Relaxed structures from a DFT study of interstitial O in a stack of amorphous SiO2 between Mo(110) electrodes with 1.8 more O per nm²

They can include metastable forms and reference structures, such as a clean host or a free molecule. Learned potentials proposed many of the starting structures, and made any amorphous part.

A periodic cell (Mo80O89Si42, net moment 0.7 μB), relaxed in r2SCAN:
211
Lattice="10.3305 0 0 -0.961 10.8722 0 0.6395 -0.0669 28.3016" pbc="T T T"
Mo 0.262 2.458 0.019
Mo 8.185 0.474 0.136
Mo 2.993 1.733 0.101
Mo 8.019 3.119 0.058
Mo 5.36 3.791 0.062
Mo 2.8 4.301 0.078
Mo 7.776 5.899 0.1
Mo 5.149 6.449 0.056
Mo 2.483 7.209 0.087
Mo -0.046 7.803 0.104
Mo 7.389 8.572 0.072
Mo -0.428 10.691 0.053
Mo 2.133 9.885 0.176
Mo 4.416 0.004 2.19
Mo 9.403 1.393 2.227
Mo 6.76 2.11 2.248
Mo 1.482 3.432 2.229
Mo 9.174 4.114 2.237
Mo 6.544 4.795 2.241
Mo 3.909 5.473 2.21
Mo 8.937 6.813 2.211
Mo 6.266 7.525 2.206
Mo 8.713 9.533 2.201
Mo 6.046 10.268 2.21
Mo 1.707 0.732 2.282
Mo 4.172 2.734 2.254
Mo 1.249 6.138 2.27
Mo 3.662 8.182 2.254
Mo 1.01 8.879 2.258
Mo 7.494 8.537 4.448
Mo 8.221 0.386 4.459
Mo 5.588 1.056 4.472
Mo 2.936 1.716 4.468
Mo 0.279 2.431 4.497
Mo 7.996 3.089 4.457
Mo 5.342 3.772 4.486
Mo 2.704 4.439 4.469
Mo 0.051 5.144 4.486
Mo 7.739 5.815 4.457
Mo 5.087 6.492 4.463
Mo 2.465 7.166 4.469
Mo -0.183 7.854 4.472
Mo 4.86 9.209 4.462
Mo 2.219 9.892 4.485
Mo -0.439 10.586 4.479
Mo 4.395 0.017 6.662
Mo 1.713 0.727 6.735
Mo 9.405 1.401 6.745
Mo 4.127 2.741 6.734
Mo 1.482 3.425 6.699
Mo 9.163 4.124 6.722
Mo 6.534 4.769 6.669
Mo 3.87 5.488 6.698
Mo 1.248 6.136 6.738
Mo 8.921 6.852 6.697
Mo 6.308 7.524 6.656
Mo 3.658 8.172 6.715
Mo 1.043 8.869 6.673
Mo 8.714 9.56 6.72
Mo 6.057 10.217 6.701
Mo 6.767 2.067 6.751
Mo 3.007 1.633 8.806
Mo -0.001 5.085 8.829
Mo 7.726 5.883 8.828
Mo 5.172 6.456 8.78
Mo 4.873 9.322 8.804
Mo 2.243 9.923 8.845
Mo 8.285 0.406 8.882
Mo 5.667 1.058 8.917
Mo 0.195 2.522 8.948
Mo 7.894 3.13 8.934
Mo 5.243 3.91 8.91
Mo -0.208 7.875 8.882
Mo -0.383 10.399 8.886
Mo 2.614 4.349 8.982
Mo 2.52 7.253 8.956
Mo 7.396 8.578 9.012
O 1.868 2.701 10.037
O 9.365 6.261 10.315
O 9.85 0.648 10.361
O 6.266 2.868 10.5
O 4.174 6.9 10.569
Si 4.269 5.281 10.928
O 7.123 8.335 10.889
Si 1.235 8.613 10.886
O 2.675 4.957 11.28
O 1.842 9.81 11.783
Si 9.8 6.435 11.923
Si 9.842 0.446 12.016
Si 6.451 3.637 11.972
O 0.645 7.549 11.968
O 8.066 4.058 12.062
O 5.284 4.763 12.118
O 0.227 5.052 12.36
Si 7.667 8.478 12.419
O 8.641 9.781 12.393
O 0.938 0.848 12.547
O 8.761 1.474 12.604
Si 1.792 4.633 12.632
O 8.531 7.099 12.697
O 4.134 9.948 12.918
O 2.034 3.09 12.984
O 6.636 2.698 13.302
Si 8.291 2.877 13.262
Si 2.539 10.026 13.276
O 6.487 8.796 13.439
Si 1.827 1.622 13.641
O 3.14 0.701 13.742
O 2.418 5.523 13.78
Si 5.142 9.427 14.099
O 2.116 8.925 14.337
O 9.217 3.305 14.497
O 4.412 8.303 14.949
O 1.031 1.862 15.039
O 5.399 10.784 14.962
Si 2.287 5.388 15.404
O 5.177 2.395 15.479
Si 0.09 3.07 15.628
O 0.989 4.418 15.738
Si 2.971 8.325 15.808
O 3.659 4.644 15.868
O 2.067 6.894 15.875
Si 6.119 1.144 15.956
O 6.804 7.232 16.173
O 7.605 1.695 16.292
Si 4.911 3.748 16.375
O 6.321 4.567 16.406
O 2.48 9.731 16.585
O 9.79 2.631 17.068
Si 6.655 5.992 17.173
O 3.837 7.862 17.208
O 5.513 0.704 17.398
Si 8.597 1.602 17.556
O 9.143 0.1 17.758
O 4.488 3.159 17.836
O 0.242 10.085 17.755
Si 1.827 10.236 17.939
O 8.089 6.016 18.014
O 5.409 5.992 18.232
O 3.111 0.924 18.311
Si 4.558 1.633 18.343
Si 4.163 6.998 18.46
Si 9.222 10.082 18.599
O 8.69 8.565 18.736
O 7.82 1.882 18.983
O 2.832 6.172 18.979
Si 8.883 6.984 19.043
O 0.143 6.63 19.139
O 2.259 9.398 19.266
O 4.731 7.943 19.649
O 5.271 1.638 19.804
Si 1.542 6.349 19.927
Si 6.799 1.155 20.04
O 5.847 10.402 19.993
O 9.503 10.779 20.062
O 8.211 6.78 20.512
Si 5.153 9.09 20.652
O 1.319 4.992 20.805
Si 2.28 9.083 20.843
O 1.889 7.518 21.007
O 3.759 9.454 21.445
O 7.201 1.575 21.56
O 6.304 8.449 21.616
O 1.13 9.89 21.643
Si -0.304 10.615 21.582
Si 7.274 7.15 21.739
O 6.391 5.865 22.143
Si 1.2 4.431 22.287
O 8.814 9.829 22.331
O 0.906 1.111 22.422
O 10.193 3.509 22.462
O 2.446 3.423 22.681
Si 7.412 1.536 23.134
O 8.183 7.442 23.064
Si 10.325 2.113 23.29
O 4.853 4.227 23.252
O 1.203 5.637 23.388
O 8.956 1.287 23.529
Si 5.739 5.529 23.559
Si 8.375 8.943 23.588
O 7.15 2.991 23.764
O 6.476 0.477 23.936
Si 3.533 3.561 23.859
O 4.815 6.713 24.129
O 7.069 9.356 24.474
O 9.658 8.983 24.597
O 3.979 2.268 24.747
O 0.511 2.564 24.785
O 6.828 5.271 24.768
O 4.348 9.132 24.796
Si 1.772 5.672 24.911
Si 5.676 10.076 24.916
O 2.954 4.573 24.983
Si 7.221 3.759 25.155
O 2.444 7.158 25.169
Si 4.032 7.597 25.206
O 0.487 5.093 25.818
O 8.636 3.587 25.955
Si 10.346 3.461 26.074
O 6.054 3.155 26.153
Si 9.758 8.956 26.166
Si 4.519 2.381 26.299
O 5.739 10.464 26.513
O 4.625 7.44 26.766
O 0.9 9.252 26.806
O 9.27 7.549 26.89
O 8.83 10.066 26.969
O 2.503 5.573 27.265
Mo 6.18 0.877 28.235
Mo 5.518 9.105 28.163
Mo 0.784 5.074 28.274

A periodic cell (Mo80O89Si42, net moment 0.7 μB), relaxed in r2SCAN:
211
Lattice="10.3305 0 0 -0.961 10.8722 0 0.6395 -0.0669 28.3016" pbc="T T T"
Mo 8.02 3.107 0.01
Mo 5.329 3.787 0.026
Mo 2.79 4.297 0.019
Mo 2.495 7.211 0.019
Mo -0.083 7.771 0.04
Mo 7.414 8.55 0.007
Mo -0.439 10.707 0.027
Mo 8.195 0.488 0.088
Mo 2.987 1.709 0.08
Mo 7.748 5.88 0.065
Mo 2.124 9.857 0.091
Mo 4.408 0.002 2.134
Mo 6.255 7.531 2.139
Mo 8.706 9.529 2.143
Mo 6.032 10.264 2.138
Mo 1.699 0.732 2.237
Mo 9.392 1.396 2.188
Mo 6.751 2.106 2.197
Mo 4.17 2.736 2.202
Mo 1.47 3.432 2.185
Mo 9.167 4.113 2.196
Mo 6.539 4.799 2.186
Mo 3.895 5.474 2.153
Mo 1.238 6.139 2.213
Mo 8.936 6.815 2.158
Mo 3.653 8.176 2.195
Mo 1.009 8.879 2.195
Mo 8.211 0.383 4.404
Mo 5.576 1.053 4.412
Mo 2.923 1.719 4.421
Mo 0.268 2.436 4.45
Mo 7.982 3.09 4.415
Mo 5.327 3.774 4.435
Mo 2.691 4.441 4.417
Mo 0.041 5.146 4.442
Mo 7.728 5.815 4.405
Mo 5.075 6.491 4.406
Mo 2.453 7.167 4.41
Mo -0.199 7.854 4.415
Mo 7.484 8.535 4.387
Mo 4.848 9.206 4.399
Mo 2.207 9.89 4.423
Mo -0.449 10.586 4.427
Mo 4.385 0.028 6.602
Mo 6.518 4.767 6.626
Mo 3.853 5.485 6.648
Mo 8.907 6.857 6.647
Mo 6.294 7.523 6.593
Mo 1.023 8.875 6.617
Mo 6.055 10.209 6.634
Mo 1.695 0.736 6.677
Mo 9.397 1.404 6.701
Mo 6.755 2.071 6.685
Mo 4.105 2.752 6.679
Mo 1.469 3.431 6.658
Mo 9.15 4.127 6.681
Mo 1.235 6.14 6.689
Mo 3.646 8.171 6.652
Mo 8.698 9.565 6.67
Mo 5.153 6.46 8.723
Mo 4.851 9.279 8.743
Mo 8.259 0.443 8.835
Mo 5.612 1.002 8.764
Mo 2.981 1.636 8.757
Mo -0.014 5.092 8.794
Mo 7.716 5.909 8.765
Mo -0.233 7.887 8.828
Mo 2.202 9.909 8.753
Mo 0.186 2.538 8.912
Mo 7.858 3.099 8.89
Mo 5.238 3.925 8.91
Mo 2.611 4.352 8.944
Mo 2.496 7.266 8.911
Mo -0.402 10.405 8.865
Mo 7.371 8.58 8.953
O 1.864 2.716 10.008
O 9.83 0.684 10.346
O 9.351 6.285 10.278
O 6.425 3.178 10.538
O 4.121 6.952 10.494
O 7.083 8.415 10.849
Si 1.2 8.707 10.814
Si 4.252 5.344 10.905
O 2.679 5.002 11.317
O 1.785 9.864 11.797
Si 9.782 6.503 11.878
O 0.649 7.605 11.889
Si 9.776 0.577 12.006
Si 6.514 3.901 12.018
O 5.284 4.96 12.135
O 8.094 4.394 12.229
O 0.229 5.145 12.369
Si 7.591 8.552 12.382
O 8.856 1.788 12.521
O 8.375 9.975 12.456
O 0.894 0.817 12.602
Si 1.775 4.691 12.646
O 8.553 7.242 12.653
O 1.952 3.131 12.986
O 4.048 9.883 13.003
O 6.685 2.88 13.294
Si 8.333 3.107 13.302
Si 2.461 10.101 13.257
O 6.376 8.65 13.426
Si 1.762 1.667 13.654
O 3.098 0.755 13.768
O 2.376 5.551 13.844
Si 5.111 9.364 14.135
O 1.947 9.023 14.364
O 9.226 3.43 14.596
O 5.473 10.722 14.931
O 1 1.909 15.068
O 4.332 8.289 15.053
O 5.329 2.344 15.47
Si 2.366 5.319 15.46
Si 2.802 8.33 15.592
Si 0.091 3.12 15.709
O 3.714 4.513 15.81
O 1.036 4.44 15.852
Si 6.234 1.075 15.952
O 2.302 6.843 16.003
O 7.731 1.565 16.302
Si 4.977 3.666 16.383
O 6.318 4.566 16.487
O 6.457 7.274 16.481
O 2.72 9.322 16.849
O 9.806 2.658 17.144
O 5.576 0.596 17.349
Si 6.545 5.954 17.375
Si 8.677 1.544 17.609
O 0.344 9.821 17.709
O 9.347 0.097 17.803
O 4.49 3.026 17.797
O 8.061 6.02 18.04
Si 1.9 10.051 18.02
O 3.145 0.776 18.145
Si 4.582 1.496 18.283
O 5.413 5.711 18.512
Si 9.36 9.992 18.623
O 8.7 8.537 18.82
O 2.819 6.236 18.916
O 7.818 1.762 18.99
O 0.172 6.59 19.002
Si 8.917 6.94 19.058
O 4.809 8.004 19.386
O 2.304 9.441 19.436
Si 4.364 6.398 19.55
O 5.25 1.472 19.756
Si 1.523 6.31 19.875
O 9.792 10.703 20.037
Si 6.79 1.058 20.064
O 5.902 10.316 20.129
O 8.377 6.658 20.561
Si 5.22 8.917 20.631
O 1.256 4.932 20.707
O 4.355 5.953 21.047
O 1.732 7.472 20.998
Si 2.322 8.974 20.971
O 7.14 1.622 21.545
O 3.847 9.192 21.51
O 6.379 8.221 21.551
Si -0.169 10.569 21.61
Si 7.427 7.008 21.791
O 1.253 9.842 21.83
Si 1.207 4.4 22.201
O 8.858 9.822 22.236
O 6.748 5.656 22.313
O 0.971 1.083 22.434
O 10.208 3.463 22.398
O 2.454 3.402 22.61
Si 7.42 1.538 23.104
O 8.322 7.457 23.085
Si 10.335 2.083 23.24
O 4.907 4.118 23.242
O 1.188 5.607 23.304
O 8.97 1.235 23.43
Si 5.753 5.446 23.53
Si 8.433 8.984 23.533
O 7.232 2.981 23.785
Si 3.533 3.536 23.789
O 6.477 0.484 23.904
O 4.847 6.679 24.031
O 7.101 9.374 24.395
O 9.711 9.139 24.546
O 3.921 2.236 24.712
O 4.386 9.098 24.731
O 0.468 2.547 24.752
Si 1.771 5.659 24.813
Si 5.696 10.059 24.848
O 2.952 4.56 24.906
O 6.68 5.185 24.906
O 2.465 7.135 25.085
Si 4.062 7.554 25.109
Si 7.195 3.699 25.197
O 0.491 5.09 25.749
Si 10.348 3.47 26.029
O 8.626 3.585 25.997
Si 9.807 9.026 26.109
O 6.081 2.935 26.171
Si 4.451 2.347 26.255
O 5.752 10.444 26.453
O 4.635 7.404 26.69
O 9.324 7.601 26.784
O 0.941 9.31 26.789
O 8.843 10.09 26.937
O 2.499 5.569 27.213
Mo 6.202 0.883 28.141
Mo 5.469 9.122 28.105
Mo 0.78 5.079 28.223
Mo 0.899 2.398 28.28
Mo 5.784 6.371 28.278

A periodic cell (Mo80O89Si42, net moment 1 μB), relaxed in HSE06:
211
Lattice="10.3305 0 0 -0.961 10.8722 0 0.6395 -0.0669 28.3016" pbc="T T T"
Mo 0.239 2.443 0.026
Mo 8.172 0.437 0.145
Mo 2.98 1.736 0.108
Mo 8.011 3.095 0.068
Mo 5.334 3.767 0.073
Mo 2.778 4.295 0.084
Mo 7.746 5.867 0.128
Mo 5.118 6.446 0.057
Mo 2.432 7.168 0.069
Mo -0.089 7.77 0.107
Mo 7.387 8.548 0.066
Mo -0.437 10.669 0.064
Mo 2.106 9.857 0.182
Mo 9.379 1.37 2.201
Mo 6.739 2.09 2.218
Mo 4.158 2.715 2.233
Mo 1.456 3.418 2.201
Mo 9.157 4.091 2.22
Mo 6.526 4.78 2.212
Mo 3.886 5.459 2.173
Mo 1.227 6.122 2.236
Mo 8.915 6.793 2.19
Mo 6.238 7.508 2.175
Mo 3.639 8.158 2.216
Mo 0.989 8.865 2.226
Mo 8.689 9.512 2.184
Mo 6.031 10.246 2.186
Mo 3.431 10.851 2.154
Mo 1.675 0.715 2.25
Mo 8.188 0.368 4.411
Mo 5.57 1.026 4.433
Mo 2.914 1.699 4.406
Mo 7.97 3.068 4.414
Mo 5.315 3.764 4.435
Mo 2.677 4.427 4.413
Mo 0.025 5.13 4.443
Mo 7.716 5.789 4.413
Mo 5.06 6.48 4.421
Mo 2.432 7.156 4.416
Mo -0.208 7.832 4.432
Mo 7.473 8.518 4.406
Mo 4.821 9.191 4.398
Mo 2.184 9.878 4.426
Mo -0.464 10.569 4.434
Mo 0.253 2.417 4.453
Mo 4.383 0.038 6.564
Mo 1.48 3.4 6.626
Mo 6.509 4.745 6.62
Mo 3.821 5.482 6.623
Mo 6.261 7.498 6.563
Mo 3.629 8.188 6.638
Mo 0.981 8.831 6.612
Mo 1.68 0.715 6.66
Mo 9.38 1.39 6.685
Mo 6.735 2.062 6.665
Mo 4.079 2.743 6.653
Mo 9.134 4.09 6.667
Mo 1.228 6.125 6.683
Mo 8.87 6.855 6.67
Mo 8.666 9.545 6.669
Mo 6.057 10.167 6.67
Mo 5.108 6.478 8.64
Mo 5.543 0.977 8.672
Mo 2.956 1.622 8.732
Mo -0.028 5.019 8.698
Mo 7.689 5.925 8.718
Mo 4.817 9.237 8.722
Mo 2.176 9.884 8.676
Mo 8.205 0.479 8.799
Mo -0.193 7.932 8.784
Mo -0.454 10.405 8.834
Mo 0.188 2.513 8.868
Mo 7.857 3.021 8.874
Mo 5.242 3.932 8.863
Mo 2.638 4.31 8.905
Mo 2.431 7.167 8.932
Mo 7.367 8.475 9.141
O 1.86 2.734 9.966
O 9.31 6.125 10.135
O 9.744 0.711 10.325
O 4.049 6.991 10.402
O 6.569 3.406 10.495
Si 1.248 9.202 10.746
Si 4.343 5.405 10.834
O 0.963 7.502 10.802
O 7.324 8.398 10.945
O 2.856 4.935 11.357
Si -0.294 6.611 11.539
Si 9.727 0.683 11.992
Si 6.625 4.116 11.969
O 5.422 5.191 12.06
O 0.437 5.334 12.215
O 8.204 4.545 12.252
O 1.231 9.615 12.296
O 9.188 7.639 12.355
O 0.872 1.079 12.456
O 8.839 1.914 12.551
Si 1.897 4.779 12.643
Si 7.726 8.611 12.616
O 8.376 10.134 12.57
O 6.109 9.049 12.991
O 3.696 9.97 13.032
O 1.985 3.261 13.148
O 6.689 3.092 13.255
Si 8.339 3.249 13.302
Si 2.168 10.098 13.512
Si 1.639 1.775 13.672
O 2.4 5.686 13.862
O 2.868 0.773 13.952
Si 4.961 9.531 13.96
O 7.689 7.808 14.065
O 9.153 3.593 14.649
O 6.316 -0.016 14.816
O 1.876 9.103 14.756
O 4.37 8.427 15.02
O 0.812 1.972 15.055
Si 2.398 5.36 15.448
O 5.456 2.45 15.48
Si 10.354 3.232 15.719
Si 2.922 8.344 15.744
O 3.756 4.538 15.756
Si 6.271 1.114 15.926
O 1.066 4.49 15.869
O 2.439 6.835 16.103
O 7.798 1.448 16.328
Si 4.949 3.678 16.398
O 6.276 4.546 16.801
O 2.908 9.166 17.14
O 9.748 2.78 17.174
O 5.568 0.665 17.314
O 5.215 6.868 17.385
Si 8.723 1.574 17.639
O 4.342 3.03 17.755
Si 6.393 5.782 17.832
O 0.437 9.737 17.827
O 9.516 0.201 17.908
O 7.942 6.231 18.058
Si 1.983 10.011 18.142
O 3.16 0.742 18.153
Si 4.56 1.521 18.257
Si 9.459 10.031 18.717
Si 4.455 6.667 18.84
O 2.897 6.202 18.938
O 8.734 8.598 18.898
O 7.826 1.778 19.005
O 0.18 6.595 19.102
Si 8.92 7.008 19.123
O 5.586 5.534 19.27
O 4.665 8.037 19.625
O 2.338 9.568 19.633
O 5.247 1.572 19.719
Si 1.58 6.301 19.912
Si 6.764 1.134 20.078
O 5.816 10.382 20.136
O -0.456 10.671 20.158
O 8.352 6.669 20.595
O 1.406 4.926 20.748
Si 5.195 9.029 20.761
O 1.927 7.431 21.016
Si 2.354 8.988 21.117
O 6.403 8.312 21.548
O 7.078 1.657 21.571
O 3.862 9.246 21.691
Si -0.158 10.514 21.744
Si 7.38 7.045 21.805
O 1.218 9.707 22
Si 1.285 4.364 22.25
O 6.493 5.783 22.222
O 8.854 9.774 22.329
O 10.292 3.423 22.364
O 1.012 1.029 22.541
O 2.538 3.379 22.64
Si 7.402 1.541 23.133
O 8.252 7.413 23.118
Si 10.352 2.072 23.271
O 4.905 4.19 23.29
O 1.252 5.568 23.341
O 8.966 1.253 23.362
Si 5.788 5.482 23.625
Si 8.399 8.93 23.62
O 7.21 2.965 23.832
O 6.499 0.45 23.917
Si 3.578 3.511 23.867
O 4.863 6.682 24.147
O 7.065 9.337 24.442
O 9.667 9.022 24.625
O 4.003 2.22 24.75
O 0.447 2.547 24.767
O 6.861 5.239 24.837
O 4.366 9.094 24.777
Si 1.784 5.618 24.892
Si 5.676 10.056 24.92
O 2.958 4.515 24.965
O 2.468 7.105 25.117
Si 7.231 3.724 25.232
Si 4.046 7.565 25.209
O 0.48 5.059 25.764
O 8.64 3.545 26.024
Si 10.357 3.435 26.094
O 6.032 3.134 26.173
Si 9.765 8.955 26.196
Si 4.504 2.344 26.325
O 5.736 10.441 26.502
O 4.6 7.428 26.776
O 0.905 9.245 26.829
O 9.271 7.542 26.879
O 8.824 10.049 26.994
O 2.477 5.533 27.241
Mo 5.514 9.092 28.166
Mo 6.161 0.844 28.255
Mo 0.775 5.065 28.271

A periodic cell (Mo80O89Si42, net moment 1 μB), relaxed in HSE06:
211
Lattice="10.3305 0 0 -0.961 10.8722 0 0.6395 -0.0669 28.3016" pbc="T T T"
Mo 0.242 2.443 0.041
Mo 2.988 1.75 0.13
Mo 8.019 3.115 0.076
Mo 5.352 3.784 0.093
Mo 2.777 4.299 0.107
Mo 7.777 5.896 0.108
Mo 5.131 6.449 0.078
Mo 2.465 7.189 0.096
Mo -0.05 7.811 0.111
Mo 7.366 8.571 0.081
Mo -0.432 10.648 0.054
Mo 8.176 0.445 0.152
Mo 2.123 9.878 0.216
Mo 9.393 1.376 2.202
Mo 6.75 2.099 2.236
Mo 4.166 2.724 2.249
Mo 1.467 3.425 2.217
Mo 9.163 4.1 2.227
Mo 6.537 4.783 2.231
Mo 3.899 5.464 2.197
Mo 8.924 6.797 2.193
Mo 6.252 7.509 2.192
Mo 3.65 8.166 2.237
Mo 0.997 8.865 2.239
Mo 8.701 9.523 2.187
Mo 6.043 10.256 2.209
Mo 3.45 10.856 2.167
Mo 1.687 0.72 2.269
Mo 1.24 6.126 2.255
Mo 8.21 0.373 4.421
Mo 5.583 1.046 4.446
Mo 2.927 1.703 4.431
Mo 7.993 3.076 4.425
Mo 5.331 3.765 4.45
Mo 2.694 4.432 4.44
Mo 7.73 5.801 4.426
Mo 5.074 6.487 4.435
Mo 2.453 7.156 4.435
Mo -0.195 7.838 4.438
Mo 7.486 8.52 4.421
Mo 4.849 9.196 4.424
Mo -0.451 10.574 4.44
Mo 0.266 2.426 4.468
Mo 0.039 5.139 4.459
Mo 2.209 9.882 4.455
Mo 4.387 0.015 6.604
Mo 6.526 4.757 6.619
Mo 3.856 5.475 6.64
Mo 6.292 7.506 6.595
Mo 1.024 8.863 6.62
Mo 1.699 0.724 6.679
Mo 9.399 1.39 6.698
Mo 6.753 2.061 6.691
Mo 4.106 2.733 6.681
Mo 1.474 3.418 6.652
Mo 9.153 4.117 6.682
Mo 1.237 6.126 6.693
Mo 8.91 6.848 6.663
Mo 3.646 8.161 6.667
Mo 8.702 9.55 6.665
Mo 6.055 10.191 6.651
Mo 2.974 1.623 8.724
Mo 7.718 5.896 8.741
Mo 5.159 6.438 8.699
Mo 4.851 9.293 8.718
Mo 2.189 9.875 8.734
Mo 8.265 0.432 8.793
Mo 5.632 0.984 8.758
Mo -0.019 5.086 8.766
Mo -0.229 7.886 8.806
Mo -0.399 10.392 8.822
Mo 0.182 2.533 8.871
Mo 7.874 3.086 8.868
Mo 5.24 3.924 8.86
Mo 2.625 4.328 8.912
Mo 2.519 7.263 8.886
Mo 7.384 8.553 8.968
O 1.859 2.714 9.943
O 9.343 6.259 10.233
O 9.836 0.685 10.273
O 6.38 3.073 10.458
O 4.126 6.907 10.46
O 7.122 8.435 10.83
Si 1.266 8.729 10.843
Si 4.256 5.299 10.855
O 2.671 4.956 11.226
Si 9.793 6.479 11.828
O 0.651 7.571 11.81
Si 9.841 0.548 11.931
Si 6.482 3.792 11.942
O 1.808 9.8 11.909
O 8.068 4.263 12.144
O 5.273 4.868 12.079
O 0.228 5.113 12.307
Si 7.668 8.568 12.355
O 8.575 9.911 12.362
O 0.954 0.88 12.467
O 8.836 1.663 12.498
Si 1.782 4.663 12.573
O 8.56 7.205 12.613
O 1.993 3.123 12.956
O 4.114 10.017 12.958
O 6.651 2.771 13.216
Si 8.296 2.997 13.233
O 6.487 8.832 13.394
Si 2.528 10.064 13.358
Si 1.787 1.653 13.6
O 2.409 5.531 13.739
O 3.095 0.741 13.79
Si 5.169 9.493 14.08
O 9.154 3.351 14.541
O 2.178 9.017 14.499
O 6.443 -0.029 14.938
O 0.957 1.876 14.979
O 4.491 8.366 14.962
Si 2.27 5.37 15.355
O 5.313 2.462 15.477
Si 10.391 3.084 15.619
O 0.973 4.42 15.712
O 3.631 4.592 15.8
O 2.045 6.876 15.822
Si 3.068 8.219 15.824
Si 6.2 1.176 15.96
O 7.68 1.671 16.364
Si 4.875 3.752 16.379
O 6.744 7.326 16.483
O 6.215 4.666 16.573
O 2.683 9.445 16.879
O 4.041 7.367 17.004
O 9.835 2.641 17.093
O 5.527 0.719 17.358
Si 6.645 5.981 17.429
Si 8.667 1.609 17.627
O 0.285 10.058 17.7
O 4.377 3.112 17.789
O 9.22 0.119 17.879
O 8.176 6.023 18.029
Si 1.854 10.118 18.04
Si 4.562 1.604 18.323
O 3.174 0.803 18.361
Si 4.222 6.981 18.505
O 5.557 6.043 18.633
Si 9.322 10.061 18.641
O 8.78 8.545 18.786
O 7.872 1.925 19.036
O 2.901 6.222 19.099
Si 8.967 6.968 19.101
O 0.215 6.607 19.221
O 4.614 8.283 19.373
O 2.05 9.338 19.442
O 5.301 1.701 19.762
Si 1.599 6.328 20.038
Si 6.816 1.243 20.085
O 5.876 10.495 20.103
O 9.675 10.705 20.109
O 8.252 6.712 20.532
Si 5.132 9.147 20.595
O 1.389 4.942 20.855
Si 2.258 9.031 20.997
O 1.923 7.456 21.163
O 6.253 8.335 21.436
O 3.772 9.424 21.474
O 7.14 1.707 21.602
Si 7.248 7.093 21.704
Si -0.262 10.567 21.671
O 1.147 9.813 21.867
O 6.375 5.819 22.147
Si 1.24 4.38 22.337
O 8.798 9.811 22.345
O 0.917 1.075 22.49
O 10.224 3.471 22.463
O 2.477 3.37 22.732
O 8.101 7.445 23.041
Si 7.385 1.562 23.167
Si 10.311 2.09 23.315
O 4.867 4.212 23.307
O 1.225 5.576 23.44
O 8.933 1.27 23.49
Si 5.751 5.519 23.587
Si 8.324 8.928 23.592
O 6.451 0.481 23.936
O 7.165 2.987 23.857
Si 3.559 3.524 23.911
O 4.836 6.708 24.158
O 7.015 9.357 24.449
O 9.582 8.919 24.621
O 4.011 2.234 24.788
O 0.448 2.548 24.816
O 6.857 5.291 24.781
O 4.322 9.122 24.799
Si 5.637 10.082 24.924
O 2.966 4.525 25.032
Si 1.791 5.628 24.968
Si 7.214 3.788 25.225
O 2.461 7.121 25.184
Si 4.034 7.587 25.227
O 0.488 5.068 25.858
O 8.62 3.607 26.033
Si 10.331 3.442 26.123
O 6.016 3.231 26.198
Si 9.708 8.908 26.187
Si 4.526 2.371 26.348
O 5.711 10.452 26.518
O 4.616 7.458 26.795
O 0.854 9.203 26.795
O 9.225 7.512 26.933
O 8.808 10.033 26.997
O 2.492 5.556 27.275
Mo 5.544 9.094 28.159
Mo 6.163 0.854 28.268
Mo 0.787 5.07 28.283
